Relaxed crystal structures

TiWO5 (P4/nmm), relaxed in r2SCAN+rVV10:
{"group": "P4/nmm", "origin": 2, "cell": {"a": 6.857, "c": 3.999}, "sites": [["Ti", "2c", 0.25, 0.25, 0.3242], ["W", "2a", 0.75, 0.25, 0], ["O", "2c", 0.25, 0.25, 0.7449], ["O", "8i", 0.25, 0.5373, 0.2515]]}

TiWO5 (P21/c), relaxed in r2SCAN+rVV10:
{"group": "P2_1/n", "cell": {"a": 12.491, "b": 4.745, "c": 5.385, "beta": 103.43}, "sites": [["Ti", "4e", 0.1482, 0.2446, 0.2604], ["W", "4e", 0.8659, 0.2448, 0.2371], ["O", "4e", 0.9999, 0.1007, 0.2516], ["O", "4e", 0.108, 0.5529, 0.4805], ["O", "4e", 0.8889, 0.5567, 0.0244], ["O", "4e", 0.2952, 0.4189, 0.3764], ["O", "4e", 0.7036, 0.4407, 0.1395]]}

TiWO5 (I4/m), relaxed in r2SCAN+rVV10:
{"group": "I4/m", "cell": {"a": 19.625, "c": 3.752}, "sites": [["W", "8h", 0.1384, 0.0098, 0], ["W", "8h", 0.2648, 0.8604, 0], ["Ti", "8h", 0.1288, 0.7148, 0], ["Ti", "8h", 0.4064, -0.0099, 0], ["O", "8h", 0.1383, -0.0029, 0.5], ["O", "8h", 0.0691, 0.9303, 0], ["O", "8h", 0.2061, 0.9302, 0], ["O", "8h", 0.0679, 0.7915, 0], ["O", "8h", 0.2041, 0.7946, 0], ["O", "8h", 0.3429, 0.9286, 0], ["O", "8h", 0.0675, 0.6509, 0], ["O", "8h", 0.2852, 0.8521, 0.5], ["O", "8h", 0.1545, 0.7077, 0.5], ["O", "8h", 0.4317, 0.0028, 0.5]]}

TiWO5 (P-1), relaxed in r2SCAN+rVV10:
{"group": "P-1", "cell": {"a": 5.338, "b": 5.316, "c": 30.888, "alpha": 87.71, "beta": 91.81, "gamma": 89.28}, "sites": [["Ti", "2i", 0.1319, 0.8666, 0.0394], ["Ti", "2i", 0.6332, 0.3656, 0.0391], ["Ti", "2i", 0.4009, 0.1015, 0.1154], ["Ti", "2i", 0.8978, 0.6016, 0.1157], ["Ti", "2i", 0.1279, 0.2931, 0.1939], ["W", "2i", 0.6342, 0.806, 0.1992], ["W", "2i", 0.6946, 0.8323, 0.3232], ["W", "2i", 0.2023, 0.3364, 0.312], ["W", "2i", 0.7226, 0.7191, 0.445], ["W", "2i", 0.2304, 0.2196, 0.4336], ["O", "2i", 0.3781, 0.6172, 0.0259], ["O", "2i", 0.8817, 0.1212, 0.0253], ["O", "2i", 0.3864, 0.1112, 0.0518], ["O", "2i", 0.8828, 0.6151, 0.0524], ["O", "2i", 0.1364, 0.8583, 0.1032], ["O", "2i", 0.6518, 0.3424, 0.1026], ["O", "2i", 0.6357, 0.8307, 0.1294], ["O", "2i", 0.1544, 0.3514, 0.1293], ["O", "2i", 0.4219, 0.0858, 0.1811], ["O", "2i", 0.8831, 0.567, 0.1828], ["O", "2i", 0.3899, 0.5863, 0.2004], ["O", "2i", 0.9134, 0.0529, 0.192], ["O", "2i", 0.6732, 0.8427, 0.2566], ["O", "2i", 0.1767, 0.2627, 0.2561], ["O", "2i", 0.9069, 0.0872, 0.3237], ["O", "2i", 0.4067, 0.0132, 0.3239], ["O", "2i", 0.4828, 0.5151, 0.3117], ["O", "2i", 0.979, 0.5918, 0.3109], ["O", "2i", 0.7165, 0.726, 0.3792], ["O", "2i", 0.2063, 0.3297, 0.3778], ["O", "2i", 0.0157, 0.9674, 0.4326], ["O", "2i", 0.5175, 0.0401, 0.4315], ["O", "2i", 0.4449, 0.5365, 0.4461], ["O", "2i", 0.9482, 0.4658, 0.4471], ["O", "2i", 0.7446, 0.8056, 0.5007]]}

TiWO5 (P-1), relaxed in r2SCAN+rVV10:
{"group": "P-1", "cell": {"a": 6.636, "b": 4.743, "c": 5.384, "alpha": 89.24, "beta": 102.47, "gamma": 70.08}, "sites": [["Ti", "2i", 0.2964, 0.0901, 0.2604], ["W", "2i", 0.7317, 0.3825, 0.2355], ["O", "2i", 0.999, 0.102, 0.253], ["O", "2i", 0.2206, 0.4453, 0.4815], ["O", "2i", 0.7837, 0.665, 0.0259], ["O", "2i", 0.5915, 0.138, 0.3632], ["O", "2i", 0.4088, 0.7197, 0.1249]]}

TiWO5 (P-1), relaxed in r2SCAN+rVV10:
{"group": "P-1", "cell": {"a": 18.605, "b": 4.809, "c": 5.339, "alpha": 89.74, "beta": 85.98, "gamma": 83.01}, "sites": [["Ti", "2i", 0.0687, 0.9478, 0.1223], ["Ti", "2i", 0.0633, 0.4696, 0.6395], ["Ti", "2i", 0.1958, 0.9029, 0.4401], ["W", "2i", 0.2117, 0.389, 0.921], ["W", "2i", 0.4139, 0.2786, 0.7933], ["W", "2i", 0.3837, 0.7954, 0.2945], ["O", "2i", 0.0283, 0.3123, 0.345], ["O", "2i", 0.0283, 0.164, 0.8447], ["O", "2i", 0.1025, 0.6259, 0.9298], ["O", "2i", 0.1025, 0.7796, 0.4283], ["O", "2i", 0.1622, 0.2407, 0.6165], ["O", "2i", 0.1623, 0.107, 0.1014], ["O", "2i", 0.2258, 0.5773, 0.1922], ["O", "2i", 0.2255, 0.6902, 0.6978], ["O", "2i", 0.2964, -0.0143, 0.3402], ["O", "2i", 0.2998, 0.2126, 0.8474], ["O", "2i", 0.3749, 0.6093, 0.0042], ["O", "2i", 0.3745, 0.5081, 0.5125], ["O", "2i", 0.423, 0.9826, 0.5806], ["O", "2i", 0.4239, 0.0864, 0.0893], ["O", "2i", 0.5024, 0.3723, 0.7495]]}

TiWO5 (P-1), relaxed in r2SCAN+rVV10:
{"group": "P-1", "cell": {"a": 18.592, "b": 4.748, "c": 5.388, "alpha": 90.43, "beta": 83.8, "gamma": 83.11}, "sites": [["Ti", "2i", 0.0651, 0.9505, 0.1618], ["Ti", "2i", 0.0641, 0.4731, 0.6537], ["Ti", "2i", 0.1965, 0.8991, 0.7548], ["W", "2i", 0.2112, 0.3899, 0.2596], ["W", "2i", 0.4137, 0.2782, 0.2615], ["W", "2i", 0.3838, 0.7961, 0.7789], ["O", "2i", 0.022, 0.2568, 0.3808], ["O", "2i", 0.0227, 0.2226, 0.8781], ["O", "2i", 0.1069, 0.6542, 0.3305], ["O", "2i", 0.1064, 0.7438, 0.8336], ["O", "2i", 0.1581, 0.2274, 0.5827], ["O", "2i", 0.1595, 0.1242, 0.0962], ["O", "2i", 0.2292, 0.5895, 0.9908], ["O", "2i", 0.2286, 0.6762, 0.4889], ["O", "2i", 0.2967, 0.9947, 0.7843], ["O", "2i", 0.2992, 0.2037, 0.2766], ["O", "2i", 0.3739, 0.6089, 0.0712], ["O", "2i", 0.3738, 0.5093, 0.5637], ["O", "2i", 0.424, 0.9819, 0.4677], ["O", "2i", 0.4249, 0.0857, 0.9589], ["O", "2i", 0.5022, 0.3778, 0.2493]]}

TiWO5 (P42/mnm), relaxed in r2SCAN+rVV10:
{"group": "P4_2/mnm", "cell": {"a": 4.672, "c": 14.534}, "sites": [["Ti", "4e", 0, 0, 0.1873], ["W", "4e", 0, 0, 0.3992], ["O", "4f", 0.3129, 0.3129, 0], ["O", "8j", 0.3008, 0.3008, 0.198], ["O", "8j", 0.2851, 0.2851, 0.3909]]}

TiWO5 (P-1), relaxed in r2SCAN+rVV10:
{"group": "P-1", "cell": {"a": 5.368, "b": 5.366, "c": 6.536, "alpha": 78.07, "beta": 101.01, "gamma": 88.14}, "sites": [["W", "2i", 0.2065, 0.8481, 0.2137], ["Ti", "2i", 0.7096, 0.3628, 0.1959], ["O", "2i", 0.3994, 0.5941, 0.1323], ["O", "2i", 0.917, 0.0892, 0.1342], ["O", "2i", 0.4314, 0.0758, 0.1974], ["O", "2i", 0.9297, 0.5853, 0.2026], ["O", "2i", 0.2537, 0.7533, 0.4976]]}

TiWO5 (P21), relaxed in r2SCAN+rVV10:
{"group": "P2_1", "cell": {"a": 12.53, "b": 4.797, "c": 5.353, "beta": 102.75}, "sites": [["Ti", "2a", 0.0035, 0.978, 0.7412], ["Ti", "2a", 0.1952, -0.01, 0.1859], ["W", "2a", 0.2185, 0.4888, 0.6841], ["W", "2a", 0.5214, 0.4733, 0.7643], ["O", "2a", 0.0547, 0.6745, 0.5818], ["O", "2a", 0.0545, 0.8317, 0.0782], ["O", "2a", 0.1443, 0.3201, 0.3282], ["O", "2a", 0.1447, 0.1839, 0.812], ["O", "2a", 0.2406, 0.6838, 0.9704], ["O", "2a", 0.2397, 0.7974, 0.4761], ["O", "2a", 0.347, 0.1259, 0.1917], ["O", "2a", 0.3513, 0.3526, 0.6991], ["O", "2a", 0.462, 0.785, 0.9335], ["O", "2a", 0.4624, 0.6839, 0.4414]]}

TiWO5 (Cc), relaxed in r2SCAN+rVV10:
{"group": "Cc", "cell": {"a": 12.416, "b": 4.805, "c": 5.432, "beta": 104.93}, "sites": [["Ti", "4a", 0.15, 0.2603, 0.26], ["W", "4a", 0.8693, 0.2452, 0.2562], ["O", "4a", 1.0077, 0.1135, 0.2446], ["O", "4a", 0.1269, 0.5595, 0.4718], ["O", "4a", 0.9115, 0.5663, 0.0417], ["O", "4a", 0.3163, 0.4279, 0.3768], ["O", "4a", 0.7286, 0.4237, 0.1368]]}

TiWO5 (P212121), relaxed in r2SCAN+rVV10:
{"group": "P2_12_12_1", "cell": {"a": 12.262, "b": 4.744, "c": 5.378}, "sites": [["Ti", "4a", 0.3993, 0.2431, 0.3188], ["W", "4a", 0.3841, 0.7547, 0.8269], ["O", "4a", 0.2499, 0.1035, 0.3714], ["O", "4a", 0.3595, 0.549, 0.5591], ["O", "4a", 0.3633, 0.4442, 0.0528], ["O", "4a", 0.5456, 0.4187, 0.3523], ["O", "4a", 0.5469, 0.5578, 0.8359]]}

TiWO5 (P-1), relaxed in r2SCAN:
{"group": "P-1", "cell": {"a": 3.858, "b": 6.36, "c": 7.714, "alpha": 73.91, "beta": 75.63, "gamma": 89.71}, "sites": [["Ti", "2i", 0.1839, 0.3923, 0.1528], ["W", "2i", 0.0297, 0.891, 0.3235], ["O", "2i", 0.0434, 0.1941, 0.4073], ["O", "2i", 0.1119, 0.641, 0.2644], ["O", "2i", 0.1909, 0.1132, 0.1054], ["O", "2i", 0.3048, 0.5674, 0.8917], ["O", "2i", 0.4336, 0.1008, 0.6638]]}
